Relaxed surfaces of Bi2O3 (Iba2)

Miller indices refer to the conventional cell with roughly a = 5.0 Å, b = 12.4 Å, c = 5.5 Å. A slab's termination, or an adsorbate's site, needn't be the most stable one. Unless it was free, the lattice is the bulk crystal's, which may come from another functional.

A (110) slab (12 Bi and 18 O atoms), relaxed in r2SCAN+rVV10:
30
Lattice="5.375 0 0 -2.6875 6.7144 0 0 0 27.0717" pbc="T T F"
O -0.818 2.832 7.275
Bi 1.033 3.896 7.255
Bi 0.988 0.024 8.348
O 1.789 2.351 8.478
O -0.056 4.984 8.686
O 2.594 4.855 8.761
O 4.441 0.664 9.167
Bi 3.745 2.965 9.169
O 1.716 0.098 10.333
Bi 1.002 5.882 10.411
Bi 0.976 1.846 11.934
O 4.373 0.878 11.995
Bi -1.717 4.707 13.105
O 1.686 0.361 13.243
O -0.157 2.859 13.536
O 2.532 2.859 13.536
O 1.686 5.356 13.829
Bi 3.658 1.011 13.967
Bi 0.976 3.871 15.138
O -1.002 4.84 15.076
O 1.716 5.62 16.739
Bi -1.685 6.55 16.661
Bi 3.745 2.752 17.902
O -0.934 5.053 17.904
O 2.594 0.863 18.311
O -0.056 0.733 18.386
O 1.789 3.366 18.594
Bi 0.988 5.693 18.723
Bi 1.033 1.821 19.817
O -0.818 2.885 19.797

A (100) slab (16 Bi and 24 O atoms), relaxed in r2SCAN+rVV10:
40
Lattice="5.375 0 0 0 12.4276 0 0 0 24.2741" pbc="T T F"
Bi 1.043 1.512 7.189
Bi 3.73 10.916 7.189
O 4.592 2.509 7.647
O 1.904 9.919 7.647
O 2.712 0.086 8.093
O 0.024 12.341 8.093
O 1.793 2.434 8.928
O 4.481 9.993 8.928
Bi 3.76 1.667 9.331
Bi 1.072 10.761 9.331
Bi 0.934 4.682 9.755
Bi 3.622 7.746 9.755
O 4.35 3.789 10.207
O 1.663 8.638 10.207
O 2.496 6.211 10.851
O 5.184 6.217 10.851
O 1.645 3.793 11.526
O 4.333 8.634 11.526
Bi 3.61 4.661 11.967
Bi 0.923 7.767 11.967
Bi 0.923 1.553 12.308
Bi 3.61 10.874 12.308
O 4.333 2.421 12.748
O 1.645 10.007 12.748
O 5.184 0.003 13.423
O 2.496 12.425 13.423
O 1.663 2.425 14.067
O 4.35 10.003 14.067
Bi 3.622 1.532 14.519
Bi 0.934 10.896 14.519
Bi 1.072 4.547 14.943
Bi 3.76 7.881 14.943
O 4.481 3.779 15.346
O 1.793 8.648 15.346
O 0.024 6.127 16.181
O 2.712 6.3 16.181
O 1.904 3.705 16.627
O 4.592 8.722 16.627
Bi 3.73 4.702 17.085
Bi 1.043 7.726 17.085
